Relaxed structures from a DFT study of interstitial B at the coincidence interface of tetragonal MoSi2(110) with N-terminated TiN(111)

They can include metastable forms and reference structures, such as a clean host or a free molecule. Learned potentials proposed many of the starting structures, and made any amorphous part.

A periodic cell (BMo27Si54), relaxed in r2SCAN:
82
Lattice="9.6053 0 0 0 9.6053 0 4.8027 4.8027 11.7272" pbc="T T T"
Mo 1.543 7.776 0.01
Mo 4.761 7.776 0.048
Mo 7.979 7.776 0.01
Mo 1.572 1.387 0.056
Mo 4.761 1.376 0.056
Mo 7.95 1.387 0.056
Mo 1.571 4.56 0.056
Mo 4.761 4.571 0.056
Mo 7.95 4.559 0.056
Si 3.156 6.181 1.341
Si 6.366 6.181 1.341
Si 3.156 9.371 1.341
Si 6.366 9.371 1.341
Si 3.184 2.973 1.36
Si 6.338 2.973 1.36
Si 9.564 2.973 1.356
Si 9.564 6.168 1.352
Si 9.564 9.383 1.352
Si 1.566 1.376 2.677
Si 4.761 1.365 2.678
Si 7.955 1.376 2.677
Si 1.566 4.572 2.677
Si 4.761 4.582 2.678
Si 7.955 4.572 2.677
Si 1.566 7.776 2.663
Si 4.761 7.776 2.671
Si 7.955 7.776 2.663
Mo 9.563 6.178 3.946
Mo 9.563 9.374 3.946
Mo 3.163 2.973 3.971
Mo 6.359 2.973 3.97
Mo 9.564 2.974 3.958
Mo 3.161 6.176 3.958
Mo 6.361 6.176 3.958
Mo 3.161 9.376 3.958
Mo 6.361 9.376 3.958
Si 7.966 4.581 5.239
Si 11.162 4.581 5.24
Si 4.761 7.776 5.245
Si 7.955 7.776 5.238
Si 11.172 7.776 5.239
Si 7.966 10.97 5.24
Si 11.162 10.97 5.24
Si 4.761 4.581 5.254
Si 4.761 10.97 5.254
Si 3.153 2.974 6.565
Si 6.368 2.973 6.565
Si 9.563 2.974 6.561
Si 3.165 6.171 6.575
Si 6.356 6.171 6.575
Si 9.563 6.199 6.556
Si 3.166 9.381 6.575
Si 6.356 9.381 6.575
Si 9.563 9.353 6.556
Mo 4.761 4.558 7.907
Mo 7.977 4.587 7.86
Mo 11.15 4.587 7.861
Mo 4.761 7.776 7.869
Mo 7.966 7.776 7.86
Mo 11.161 7.776 7.86
Mo 4.761 10.994 7.907
Mo 7.977 10.965 7.86
Mo 11.15 10.965 7.86
Si 6.386 6.197 9.14
Si 12.741 6.197 9.14
Si 6.386 9.354 9.14
Si 12.741 9.354 9.14
Si 6.617 12.578 9.106
Si 12.51 12.578 9.105
Si 9.564 6.186 9.152
Si 9.564 9.365 9.152
Si 9.564 12.578 9.154
B 4.76 12.578 9.821
Si 7.984 4.599 10.504
Si 11.142 4.599 10.504
Si 4.761 4.829 10.538
Si 4.761 7.776 10.49
Si 7.974 7.776 10.492
Si 11.153 7.776 10.492
Si 4.761 10.723 10.538
Si 7.985 10.953 10.504
Si 11.142 10.953 10.504

A periodic cell (BMo26N36Si52Ti27), relaxed in r2SCAN with the first 30 atoms held:
142
Lattice="9.0347 0 0 4.4959 7.8367 0 1.022 0.5919 23.6454" pbc="T T T"
Ti 1.481 0.875 19.153
Ti 4.508 0.895 19.246
Ti 7.517 0.874 19.198
Ti 2.994 3.488 19.2
Ti 5.972 3.499 19.177
Ti 9.009 3.476 19.153
Ti 4.486 6.066 19.177
Ti 10.533 6.091 19.246
Ti 7.482 6.087 19.255
N 4.514 2.606 20.216
N 9.011 5.101 20.225
N 6.029 5.245 20.211
N 12.02 5.245 20.216
N 7.388 7.903 20.225
N 10.524 2.616 20.314
N 10.594 7.89 20.313
N 7.52 2.629 20.369
N 13.536 7.84 20.369
Mo 9.047 1.76 21.849
Si 6.799 3.035 22.034
Si 11.227 3.023 22.005
Si 9.047 4.551 21.963
Si 13.53 7.013 22.034
Si 6.929 8.209 21.963
Si 11.17 8.223 22.036
Mo 4.515 1.828 22.251
Mo 6.718 5.645 22.257
Mo 11.346 5.633 22.251
Si 4.536 4.381 22.397
Si 8.975 6.952 22.472
Si 6.898 0.527 0.72
Si 9.086 1.794 0.659
Si 2.343 0.538 0.769
Si 4.604 1.806 0.775
Mo 2.326 3.112 0.822
Mo 6.864 3.107 0.752
Si 4.62 4.441 0.824
Si 9.138 4.407 0.77
Si 11.362 5.738 0.775
Mo 4.58 7.051 0.752
Mo 9.129 7.052 0.823
Si 6.824 5.718 0.862
Mo 7.983 1.165 3.03
Si 5.743 2.477 3.018
Si 10.241 2.473 3.038
Si 3.429 3.761 3.043
Si 7.964 3.759 3.029
Si 12.501 6.406 3.018
Si 5.684 7.695 3.028
Mo 3.467 1.16 3.053
Mo 5.71 5.082 3.05
Mo 10.227 5.087 3.053
Si 7.991 6.403 3.051
Si 10.222 7.695 3.055
Si 2.335 0.525 5.301
Si 6.865 0.527 5.297
Si 4.567 1.815 5.3
Si 9.083 1.813 5.309
Mo 2.312 3.126 5.315
Mo 6.837 3.124 5.305
Si 4.578 4.436 5.301
Si 9.104 4.438 5.305
Si 6.816 5.731 5.296
Si 11.333 5.731 5.303
Mo 4.563 7.048 5.303
Mo 9.088 7.047 5.31
Mo 5.684 5.085 7.534
Si 7.953 6.4 7.542
Mo 3.439 1.163 7.575
Mo 7.968 1.176 7.59
Si 5.7 2.483 7.567
Si 10.208 2.474 7.617
Si 3.409 3.769 7.581
Si 7.945 3.783 7.579
Mo 10.201 5.097 7.59
Si 12.467 6.397 7.576
Si 5.67 7.687 7.563
Si 10.209 7.713 7.561
Si 6.792 5.718 9.748
Si 2.33 0.457 9.797
Si 4.57 1.839 9.819
Mo 2.332 3.143 9.832
Mo 6.765 3.18 9.787
Si 4.557 4.431 9.766
Si 9.021 4.52 9.84
Si 11.339 5.732 9.841
Mo 4.567 6.973 9.79
Mo 9.063 7.08 9.798
Si 6.832 0.544 9.854
Si 8.965 1.767 9.959
B 7.899 7.798 11.607
Mo 1.328 0.992 11.941
Mo 9.024 3.3 11.964
Si 9.8 6.588 12.007
Si 3.062 3.522 12.14
Si 6.056 3.505 12.138
Si 4.534 6.144 12.136
N 4.545 2.818 12.962
N 5.892 5.166 12.983
N 12.234 5.157 12.969
N 9.174 5.305 13.049
N 7.557 7.864 12.985
N 7.357 2.715 13.113
N 10.756 2.747 13.113
N 13.54 7.654 13.125
N 10.495 7.696 13.162
Ti 6.035 1.637 14.228
Ti 9.03 1.754 14.16
Ti 3.052 1.731 14.347
Ti 7.618 4.429 14.266
Ti 6.092 6.996 14.299
Ti 12.023 6.996 14.308
Ti 10.533 4.39 14.358
Ti 9.001 6.961 14.438
Ti 4.542 4.364 14.456
N 1.504 0.887 15.462
N 4.541 0.891 15.51
N 7.537 0.875 15.451
N 3.028 3.485 15.529
N 6.039 3.487 15.508
N 9.038 3.482 15.469
N 4.533 6.103 15.524
N 7.512 6.091 15.538
N 10.555 6.094 15.538
Ti 4.521 2.61 16.742
Ti 7.518 2.606 16.67
Ti 10.552 2.618 16.675
Ti 6.051 5.25 16.721
Ti 9.024 5.254 16.736
Ti 7.543 7.83 16.718
Ti 10.496 7.83 16.735
Ti 13.53 7.839 16.685
Ti 12.048 5.219 16.757
N 3.001 1.746 17.936
N 6.043 1.741 17.944
N 9.018 1.741 17.934
N 7.528 4.34 17.928
N 10.526 4.349 17.938
N 6.001 6.984 17.929
N 12.036 6.99 17.944
N 4.51 4.356 17.964
N 9.019 6.972 17.994

A periodic cell (BMo26N36Si52Ti27), relaxed in r2SCAN with the first 30 atoms held:
142
Lattice="9.0347 0 0 4.4959 7.8367 0 1.022 0.5919 23.6454" pbc="T T T"
Ti 1.481 0.875 19.153
Ti 4.508 0.895 19.246
Ti 7.517 0.874 19.198
Ti 2.994 3.488 19.2
Ti 5.972 3.499 19.177
Ti 9.009 3.476 19.153
Ti 4.486 6.066 19.177
Ti 10.533 6.091 19.246
Ti 7.482 6.087 19.255
N 4.514 2.606 20.216
N 9.011 5.101 20.225
N 6.029 5.245 20.211
N 12.02 5.245 20.216
N 7.388 7.903 20.225
N 10.524 2.616 20.314
N 10.594 7.89 20.313
N 7.52 2.629 20.369
N 13.536 7.84 20.369
Mo 9.047 1.76 21.849
Si 6.799 3.035 22.034
Si 11.227 3.023 22.005
Si 9.047 4.551 21.963
Si 13.53 7.013 22.034
Si 6.929 8.209 21.963
Si 11.17 8.223 22.036
Mo 4.515 1.828 22.251
Mo 6.718 5.645 22.257
Mo 11.346 5.633 22.251
Si 4.536 4.381 22.397
Si 8.975 6.952 22.472
Si 6.918 0.529 0.722
Si 9.108 1.797 0.666
Si 2.363 0.54 0.775
Si 4.624 1.808 0.777
Mo 2.347 3.115 0.827
Mo 6.884 3.11 0.752
Si 4.639 4.442 0.828
Si 9.157 4.409 0.776
Si 11.382 5.74 0.777
Mo 4.601 7.053 0.751
Mo 9.148 7.053 0.822
Si 6.845 5.72 0.869
Mo 8.023 1.169 3.031
Si 5.781 2.481 3.025
Si 10.281 2.477 3.048
Si 8.003 3.764 3.035
Si 12.541 6.409 3.025
Si 5.725 7.697 3.034
Mo 3.506 1.164 3.054
Si 3.471 3.766 3.051
Mo 5.749 5.085 3.056
Mo 10.267 5.091 3.054
Si 8.029 6.405 3.062
Si 10.259 7.697 3.058
Si 2.393 0.525 5.314
Si 6.921 0.53 5.302
Si 4.626 1.819 5.303
Si 9.141 1.816 5.315
Mo 2.371 3.128 5.315
Mo 6.894 3.129 5.308
Si 4.641 4.442 5.332
Si 9.159 4.442 5.315
Si 6.873 5.736 5.317
Si 11.392 5.735 5.303
Mo 4.622 7.05 5.308
Mo 9.143 7.05 5.314
Mo 3.52 1.165 7.573
Mo 8.043 1.18 7.582
Si 5.779 2.485 7.579
Si 10.277 2.474 7.607
Si 3.485 3.772 7.592
Si 8.009 3.787 7.595
Mo 5.758 5.089 7.569
Mo 10.275 5.1 7.573
Si 8.022 6.4 7.585
Si 12.545 6.403 7.579
Si 5.749 7.69 7.595
Si 10.292 7.715 7.561
Si 2.457 0.475 9.804
Si 4.631 1.839 9.825
Mo 2.389 3.137 9.833
Mo 6.844 3.174 9.806
Si 4.623 4.432 9.796
Si 9.148 4.521 9.805
Si 11.413 5.729 9.826
Mo 4.638 6.984 9.806
Mo 9.247 7.109 9.83
Si 6.941 0.541 9.886
Si 9.068 1.773 9.963
Si 6.882 5.74 10.009
B 10.047 7.573 11.785
Si 8.105 6.448 11.912
Mo 1.357 0.951 11.995
Mo 9.015 3.33 11.996
Si 3.059 3.525 12.14
Si 6.03 3.495 12.14
Si 4.511 6.117 12.141
N 4.52 2.806 12.972
N 5.846 5.139 13.033
N 12.197 5.15 12.973
N 8.857 5.263 13.04
N 7.452 7.69 13.04
N 7.343 2.708 13.11
N 10.73 2.735 13.092
N 13.517 7.648 13.111
N 10.501 7.835 13.055
Ti 9.005 1.735 14.124
Ti 3.018 1.662 14.29
Ti 6.01 1.705 14.286
Ti 10.457 4.416 14.291
Ti 8.962 6.943 14.304
Ti 11.983 6.99 14.286
Ti 7.522 4.371 14.368
Ti 6.014 6.976 14.369
Ti 4.489 4.353 14.465
N 7.516 0.874 15.448
N 1.479 0.879 15.467
N 4.503 0.869 15.495
N 2.972 3.475 15.505
N 5.991 3.473 15.534
N 9.013 3.471 15.467
N 4.473 6.093 15.534
N 10.509 6.099 15.496
N 7.498 6.096 15.554
Ti 4.5 2.616 16.744
Ti 7.5 2.596 16.689
Ti 10.519 2.612 16.658
Ti 6.004 5.231 16.735
Ti 12.021 5.228 16.745
Ti 9.018 5.259 16.726
Ti 7.528 7.832 16.725
Ti 10.469 7.817 16.709
Ti 13.498 7.84 16.689
N 2.983 1.742 17.931
N 6.02 1.732 17.94
N 9.008 1.738 17.939
N 7.517 4.343 17.931
N 10.51 4.346 17.931
N 5.987 6.985 17.93
N 12.012 6.986 17.94
N 4.487 4.352 17.967
N 9.007 6.97 17.985

A periodic cell (BMo26N36Si52Ti27), relaxed in r2SCAN with the first 30 atoms held:
142
Lattice="9.0347 0 0 4.4959 7.8367 0 1.022 0.5919 23.6454" pbc="T T T"
Ti 1.481 0.875 19.153
Ti 4.508 0.895 19.246
Ti 7.517 0.874 19.198
Ti 2.994 3.488 19.2
Ti 5.972 3.499 19.177
Ti 9.009 3.476 19.153
Ti 4.486 6.066 19.177
Ti 10.533 6.091 19.246
Ti 7.482 6.087 19.255
N 4.514 2.606 20.216
N 9.011 5.101 20.225
N 6.029 5.245 20.211
N 12.02 5.245 20.216
N 7.388 7.903 20.225
N 10.524 2.616 20.314
N 10.594 7.89 20.313
N 7.52 2.629 20.369
N 13.536 7.84 20.369
Mo 9.047 1.76 21.849
Si 6.799 3.035 22.034
Si 11.227 3.023 22.005
Si 9.047 4.551 21.963
Si 13.53 7.013 22.034
Si 6.929 8.209 21.963
Si 11.17 8.223 22.036
Mo 4.515 1.828 22.251
Mo 6.718 5.645 22.257
Mo 11.346 5.633 22.251
Si 4.536 4.381 22.397
Si 8.975 6.952 22.472
Si 9.095 1.792 0.643
Si 6.908 0.525 0.698
Mo 6.874 3.106 0.747
Si 2.353 0.536 0.76
Si 4.614 1.803 0.762
Mo 2.336 3.11 0.817
Si 4.631 4.441 0.812
Si 9.148 4.407 0.76
Si 11.372 5.738 0.764
Mo 4.589 7.049 0.75
Mo 9.139 7.05 0.821
Si 6.832 5.716 0.853
Mo 3.485 1.158 3.044
Mo 8 1.163 3.023
Si 5.758 2.471 2.987
Si 10.261 2.47 3.017
Si 3.452 3.76 3.011
Si 7.981 3.757 3.004
Mo 5.729 5.079 3.044
Mo 10.249 5.085 3.044
Si 8.012 6.401 3.034
Si 12.519 6.405 3.008
Si 5.7 7.691 3.009
Si 10.242 7.692 3.039
Si 2.369 0.507 5.275
Si 6.895 0.528 5.288
Si 4.599 1.81 5.278
Si 9.101 1.8 5.261
Mo 2.343 3.119 5.287
Mo 6.86 3.124 5.285
Si 4.601 4.436 5.282
Si 9.139 4.442 5.26
Si 6.833 5.74 5.274
Si 11.361 5.724 5.298
Mo 4.59 7.043 5.304
Mo 9.117 7.044 5.3
Si 10.367 2.361 7.414
Si 7.865 3.885 7.413
Mo 5.703 5.081 7.543
Si 7.984 6.415 7.531
Si 10.267 7.69 7.525
Mo 3.485 1.169 7.552
Mo 8.024 1.196 7.589
Si 5.727 2.474 7.566
Si 3.451 3.772 7.586
Mo 10.22 5.051 7.563
Si 12.493 6.408 7.563
Si 5.713 7.673 7.602
B 9.11 3.097 8.794
Mo 9.133 7.078 9.675
Si 6.818 0.484 9.841
Si 4.586 1.806 9.826
Mo 2.302 3.152 9.822
Mo 6.859 3.173 9.784
Si 4.59 4.418 9.815
Si 6.855 5.755 9.758
Si 11.367 5.767 9.806
Mo 4.599 6.958 9.799
Si 2.438 0.446 9.877
Si 9.156 4.71 10.123
Si 8.835 1.602 10.278
Mo 1.405 0.945 12.047
Mo 9.027 3.374 12.105
Si 3.076 3.536 12.136
Si 6.048 3.508 12.144
Si 9.104 7.062 12.131
Si 4.535 6.115 12.15
N 4.54 2.819 12.954
N 5.88 5.151 12.999
N 12.219 5.156 12.969
N 7.332 2.719 13.143
N 10.765 2.743 13.114
N 9.043 5.382 13.081
N 13.54 7.633 13.138
N 7.648 7.795 13.075
N 10.395 7.774 13.2
Ti 9.029 1.725 14.176
Ti 11.942 7.011 14.247
Ti 3.047 1.68 14.301
Ti 6.011 1.656 14.256
Ti 7.606 4.422 14.281
Ti 10.494 4.423 14.308
Ti 6.11 7.013 14.275
Ti 4.521 4.366 14.478
Ti 8.988 6.938 14.534
N 7.523 0.872 15.449
N 1.503 0.878 15.476
N 4.517 0.902 15.549
N 3.012 3.492 15.528
N 6.012 3.491 15.532
N 9.027 3.482 15.481
N 4.505 6.096 15.529
N 7.484 6.084 15.578
N 10.555 6.089 15.551
Ti 7.497 2.609 16.684
Ti 10.546 2.623 16.669
Ti 6.04 5.245 16.731
Ti 13.511 7.823 16.683
Ti 4.505 2.61 16.759
Ti 9.026 5.244 16.764
Ti 12.022 5.231 16.757
Ti 7.519 7.843 16.761
Ti 10.501 7.832 16.756
N 9.012 1.737 17.931
N 2.988 1.751 17.945
N 7.518 4.338 17.938
N 10.523 4.342 17.945
N 5.986 6.984 17.936
N 6.035 1.745 17.951
N 4.499 4.357 17.966
N 9.012 6.971 18.009
N 12.033 6.988 17.951

A periodic cell (BMo26N36Si52Ti27), relaxed in r2SCAN with the first 30 atoms held:
142
Lattice="9.0347 0 0 4.4959 7.8367 0 1.022 0.5919 23.6454" pbc="T T T"
Ti 1.481 0.875 19.153
Ti 4.508 0.895 19.246
Ti 7.517 0.874 19.198
Ti 2.994 3.488 19.2
Ti 5.972 3.499 19.177
Ti 9.009 3.476 19.153
Ti 4.486 6.066 19.177
Ti 10.533 6.091 19.246
Ti 7.482 6.087 19.255
N 4.514 2.606 20.216
N 9.011 5.101 20.225
N 6.029 5.245 20.211
N 12.02 5.245 20.216
N 7.388 7.903 20.225
N 10.524 2.616 20.314
N 10.594 7.89 20.313
N 7.52 2.629 20.369
N 13.536 7.84 20.369
Mo 9.047 1.76 21.849
Si 6.799 3.035 22.034
Si 11.227 3.023 22.005
Si 9.047 4.551 21.963
Si 13.53 7.013 22.034
Si 6.929 8.209 21.963
Si 11.17 8.223 22.036
Mo 4.515 1.828 22.251
Mo 6.718 5.645 22.257
Mo 11.346 5.633 22.251
Si 4.536 4.381 22.397
Si 8.975 6.952 22.472
Si 6.92 0.521 0.715
Si 9.109 1.789 0.659
Mo 6.886 3.101 0.747
Mo 4.603 7.044 0.749
Si 2.364 0.532 0.772
Si 4.627 1.8 0.772
Mo 2.349 3.106 0.822
Si 4.641 4.433 0.825
Si 9.158 4.401 0.771
Si 11.384 5.733 0.773
Mo 9.15 7.045 0.818
Si 6.846 5.71 0.864
Mo 3.509 1.149 3.046
Mo 8.026 1.155 3.027
Si 5.784 2.466 3.016
Si 10.284 2.463 3.038
Si 8.004 3.749 3.027
Si 3.473 3.751 3.044
Mo 5.751 5.07 3.049
Mo 10.268 5.078 3.046
Si 12.543 6.395 3.018
Si 5.726 7.682 3.028
Si 10.264 7.685 3.046
Si 8.03 6.391 3.051
Si 2.394 0.508 5.302
Si 6.928 0.513 5.289
Si 4.627 1.801 5.296
Si 9.148 1.798 5.3
Mo 2.375 3.109 5.3
Mo 6.894 3.114 5.306
Si 4.64 4.421 5.316
Si 9.165 4.421 5.3
Si 6.871 5.714 5.307
Si 11.398 5.715 5.296
Mo 4.629 7.026 5.306
Mo 9.148 7.033 5.293
Mo 10.287 5.059 7.547
Si 8.033 6.381 7.522
Si 10.296 7.69 7.518
Mo 3.509 1.157 7.551
Mo 8.052 1.158 7.572
Si 10.28 2.449 7.61
Si 5.778 2.46 7.577
Si 3.478 3.743 7.581
Si 8.033 3.763 7.571
Mo 5.762 5.063 7.598
Si 12.548 6.374 7.583
Si 5.759 7.679 7.586
Mo 9.191 7.048 9.664
Si 2.476 0.441 9.848
Si 6.927 0.472 9.781
Si 4.636 1.747 9.806
Mo 2.377 3.111 9.834
Mo 6.845 3.133 9.821
Si 4.549 4.383 9.837
Si 9.174 4.515 9.827
Si 11.379 5.743 9.828
Si 6.997 5.768 9.804
Mo 4.645 6.948 9.83
Si 9.078 1.754 9.982
B 5.947 5.015 11.366
Mo 1.385 0.94 12.013
Si 5.993 2.811 12
Mo 8.993 3.366 12.025
Si 3.057 3.538 12.127
Si 9.111 7.033 12.099
Si 4.317 6.249 12.158
N 5.845 5.322 12.879
N 4.511 2.77 12.967
N 12.171 5.155 12.97
N 9.016 5.36 13.037
N 7.622 7.807 13.042
N 7.322 2.636 13.128
N 10.724 2.751 13.092
N 13.454 7.716 13.146
N 10.369 7.777 13.209
Ti 9.012 1.748 14.118
Ti 7.566 4.395 14.213
Ti 6.07 7.024 14.223
Ti 3.014 1.675 14.291
Ti 10.466 4.43 14.297
Ti 11.898 7.033 14.304
Ti 5.983 1.639 14.367
Ti 4.531 4.38 14.425
Ti 8.95 6.95 14.502
N 1.483 0.886 15.465
N 7.517 0.877 15.479
N 3.013 3.505 15.496
N 6.001 3.5 15.51
N 9.002 3.49 15.455
N 4.493 6.095 15.504
N 7.46 6.079 15.544
N 10.519 6.09 15.549
N 4.481 0.893 15.56
Ti 7.492 2.619 16.677
Ti 10.529 2.631 16.659
Ti 6.025 5.245 16.71
Ti 9.01 5.243 16.747
Ti 12.019 5.229 16.744
Ti 13.506 7.832 16.674
Ti 4.489 2.624 16.751
Ti 7.508 7.85 16.754
Ti 10.476 7.821 16.767
N 9.011 1.744 17.927
N 2.977 1.754 17.937
N 7.508 4.343 17.93
N 10.514 4.346 17.934
N 5.979 6.983 17.927
N 12.025 6.987 17.949
N 6.024 1.746 17.95
N 4.494 4.361 17.96
N 8.997 6.967 18.006

A periodic cell (BMo26N36Si52Ti27), relaxed in r2SCAN with the first 30 atoms held:
142
Lattice="9.0347 0 0 4.4959 7.8367 0 1.022 0.5919 23.6454" pbc="T T T"
Ti 1.481 0.875 19.153
Ti 4.508 0.895 19.246
Ti 7.517 0.874 19.198
Ti 2.994 3.488 19.2
Ti 5.972 3.499 19.177
Ti 9.009 3.476 19.153
Ti 4.486 6.066 19.177
Ti 10.533 6.091 19.246
Ti 7.482 6.087 19.255
N 4.514 2.606 20.216
N 9.011 5.101 20.225
N 6.029 5.245 20.211
N 12.02 5.245 20.216
N 7.388 7.903 20.225
N 10.524 2.616 20.314
N 10.594 7.89 20.313
N 7.52 2.629 20.369
N 13.536 7.84 20.369
Mo 9.047 1.76 21.849
Si 6.799 3.035 22.034
Si 11.227 3.023 22.005
Si 9.047 4.551 21.963
Si 13.53 7.013 22.034
Si 6.929 8.209 21.963
Si 11.17 8.223 22.036
Mo 4.515 1.828 22.251
Mo 6.718 5.645 22.257
Mo 11.346 5.633 22.251
Si 4.536 4.381 22.397
Si 8.975 6.952 22.472
Si 9.106 1.795 0.649
Si 6.919 0.528 0.7
Mo 6.885 3.108 0.74
Mo 4.601 7.052 0.74
Si 2.363 0.539 0.763
Si 4.626 1.806 0.764
Mo 2.346 3.113 0.814
Si 4.641 4.441 0.815
Si 9.157 4.407 0.763
Si 11.383 5.74 0.764
Mo 9.15 7.053 0.81
Si 6.844 5.718 0.855
Mo 3.507 1.161 3.034
Mo 8.023 1.167 3.012
Si 5.782 2.478 3.004
Si 10.28 2.474 3.02
Si 3.473 3.765 3.016
Si 8.002 3.761 3.009
Mo 5.75 5.083 3.035
Mo 10.266 5.09 3.034
Si 8.029 6.404 3.035
Si 12.541 6.408 3.004
Si 5.724 7.695 3.009
Si 10.261 7.696 3.031
Si 2.394 0.52 5.277
Si 6.92 0.528 5.266
Si 4.628 1.816 5.279
Si 9.134 1.811 5.269
Mo 2.378 3.13 5.268
Mo 6.895 3.124 5.289
Si 4.639 4.44 5.28
Si 9.157 4.443 5.278
Si 6.872 5.733 5.278
Si 11.392 5.735 5.279
Mo 9.143 7.048 5.281
Mo 4.62 7.051 5.289
Mo 3.51 1.178 7.529
Si 10.325 2.5 7.459
Si 3.498 3.779 7.546
Mo 5.757 5.087 7.523
Mo 10.283 5.083 7.53
Si 8.016 6.395 7.517
Si 10.27 7.701 7.513
Mo 8.039 1.176 7.573
Si 5.774 2.481 7.556
Si 8.018 3.786 7.577
Si 12.539 6.398 7.556
Si 5.753 7.696 7.577
Si 9.35 1.935 9.607
Si 4.646 4.444 9.737
Si 6.878 5.737 9.749
Mo 9.142 7.048 9.676
Si 6.798 0.458 9.839
Si 4.619 1.804 9.802
Mo 6.857 3.135 9.821
Mo 2.421 3.155 9.775
Si 11.378 5.734 9.803
Mo 4.611 7.013 9.821
Si 2.494 0.456 9.866
Si 9.151 4.562 9.867
B 8.152 1.242 11.05
Mo 1.204 0.966 11.889
Mo 8.952 3.187 11.889
Si 3.022 3.503 12.142
Si 9.052 6.995 12.136
Si 6.03 3.501 12.166
Si 4.517 6.113 12.166
N 4.51 2.806 12.967
N 5.855 5.144 13.002
N 12.193 5.14 12.967
N 10.718 2.728 13.101
N 9.007 5.337 13.095
N 7.591 7.783 13.094
N 7.305 2.753 13.187
N 13.538 7.591 13.188
N 10.36 7.753 13.199
Ti 9.021 1.744 14.201
Ti 5.979 1.635 14.255
Ti 3.028 1.659 14.288
Ti 7.584 4.437 14.282
Ti 10.46 4.424 14.289
Ti 6.103 6.995 14.282
Ti 11.908 6.997 14.255
Ti 4.496 4.357 14.478
Ti 8.982 6.954 14.563
N 1.489 0.876 15.464
N 7.502 0.865 15.453
N 2.987 3.483 15.52
N 5.994 3.49 15.537
N 9.015 3.48 15.464
N 4.489 6.087 15.537
N 4.501 0.905 15.554
N 7.466 6.077 15.575
N 10.54 6.079 15.554
Ti 7.484 2.607 16.68
Ti 10.533 2.621 16.67
Ti 13.5 7.82 16.68
Ti 4.492 2.604 16.755
Ti 6.021 5.241 16.75
Ti 9.008 5.228 16.75
Ti 12.008 5.227 16.756
Ti 7.495 7.838 16.75
Ti 10.492 7.83 16.753
N 9.006 1.737 17.928
N 2.98 1.75 17.944
N 7.509 4.334 17.94
N 10.515 4.339 17.944
N 5.976 6.983 17.939
N 6.027 1.741 17.952
N 4.489 4.354 17.967
N 9.006 6.969 18.005
N 12.023 6.988 17.952

A periodic cell (Mo26N36Si52Ti27), relaxed in r2SCAN with the first 30 atoms held:
141
Lattice="9.0347 0 0 4.4959 7.8367 0 1.022 0.5919 23.6454" pbc="T T T"
Ti 1.481 0.875 19.153
Ti 4.508 0.895 19.246
Ti 7.517 0.874 19.198
Ti 2.994 3.488 19.2
Ti 5.972 3.499 19.177
Ti 9.009 3.476 19.153
Ti 4.486 6.066 19.177
Ti 10.533 6.091 19.246
Ti 7.482 6.087 19.255
N 4.514 2.606 20.216
N 9.011 5.101 20.225
N 6.029 5.245 20.211
N 12.02 5.245 20.216
N 7.388 7.903 20.225
N 10.524 2.616 20.314
N 10.594 7.89 20.313
N 7.52 2.629 20.369
N 13.536 7.84 20.369
Mo 9.047 1.76 21.849
Si 6.799 3.035 22.034
Si 11.227 3.023 22.005
Si 9.047 4.551 21.963
Si 13.53 7.013 22.034
Si 6.929 8.209 21.963
Si 11.17 8.223 22.036
Mo 4.515 1.828 22.251
Mo 6.718 5.645 22.257
Mo 11.346 5.633 22.251
Si 4.536 4.381 22.397
Si 8.975 6.952 22.472
Si 6.912 0.524 0.719
Si 9.101 1.792 0.661
Mo 6.878 3.105 0.744
Mo 4.595 7.047 0.744
Si 2.356 0.535 0.771
Si 4.619 1.804 0.774
Mo 2.34 3.109 0.819
Si 4.632 4.437 0.824
Si 9.15 4.404 0.771
Si 11.376 5.736 0.774
Mo 9.143 7.05 0.816
Si 6.839 5.715 0.864
Mo 3.494 1.155 3.042
Mo 8.011 1.161 3.019
Si 5.768 2.471 3.019
Si 10.267 2.467 3.04
Si 3.457 3.756 3.043
Si 7.99 3.754 3.028
Mo 5.736 5.076 3.043
Mo 10.253 5.083 3.042
Si 12.528 6.401 3.019
Si 5.711 7.69 3.028
Si 10.25 7.691 3.049
Si 8.016 6.397 3.05
Si 2.371 0.516 5.303
Si 6.905 0.521 5.296
Si 4.607 1.808 5.299
Si 9.123 1.805 5.313
Mo 2.351 3.115 5.294
Mo 6.875 3.115 5.294
Si 4.616 4.427 5.307
Si 9.141 4.427 5.303
Si 6.852 5.723 5.295
Si 11.374 5.724 5.299
Mo 4.602 7.04 5.294
Mo 9.126 7.04 5.29
Mo 3.483 1.166 7.544
Mo 5.73 5.073 7.534
Mo 10.258 5.068 7.545
Si 7.997 6.386 7.524
Si 10.268 7.701 7.543
Mo 8.023 1.168 7.586
Si 5.752 2.475 7.577
Si 10.259 2.463 7.614
Si 3.453 3.754 7.58
Si 7.995 3.769 7.591
Si 12.522 6.384 7.577
Si 5.727 7.686 7.591
Mo 9.146 7.051 9.667
Si 2.46 0.431 9.838
Si 4.615 1.776 9.819
Mo 2.375 3.129 9.84
Mo 6.823 3.173 9.811
Si 4.601 4.419 9.756
Si 9.111 4.546 9.839
Si 6.886 5.742 9.76
Si 11.351 5.746 9.819
Mo 4.626 6.966 9.811
Si 6.873 0.502 9.852
Si 9.027 1.751 10.02
Mo 1.41 0.926 12.016
Mo 9.02 3.389 12.018
Si 3.061 3.526 12.141
Si 6.053 3.504 12.142
Si 4.53 6.133 12.142
Si 9.118 7.036 12.091
N 4.535 2.819 12.974
N 5.873 5.155 13.009
N 12.217 5.156 12.974
N 7.353 2.713 13.122
N 10.733 2.736 13.095
N 9.039 5.36 13.056
N 13.527 7.653 13.122
N 7.627 7.8 13.056
N 10.391 7.771 13.19
Ti 9.014 1.74 14.112
Ti 6.007 1.654 14.24
Ti 11.939 7.012 14.24
Ti 3.041 1.685 14.297
Ti 7.592 4.428 14.275
Ti 10.488 4.423 14.298
Ti 6.1 7.007 14.274
Ti 4.515 4.368 14.468
Ti 8.967 6.943 14.493
N 7.52 0.875 15.436
N 1.494 0.881 15.464
N 4.513 0.899 15.539
N 3.004 3.493 15.52
N 6.01 3.491 15.524
N 9.022 3.483 15.464
N 4.498 6.1 15.523
N 10.54 6.092 15.54
N 7.482 6.087 15.573
Ti 7.499 2.607 16.674
Ti 10.537 2.623 16.662
Ti 6.033 5.247 16.725
Ti 10.494 7.832 16.747
Ti 13.507 7.834 16.674
Ti 4.501 2.616 16.752
Ti 9.02 5.247 16.755
Ti 12.021 5.228 16.752
Ti 7.518 7.839 16.755
N 6.033 1.744 17.945
N 9.008 1.738 17.928
N 2.986 1.75 17.939
N 7.517 4.34 17.932
N 10.518 4.344 17.939
N 5.985 6.987 17.931
N 12.029 6.99 17.945
N 4.498 4.358 17.964
N 9.009 6.971 18.001
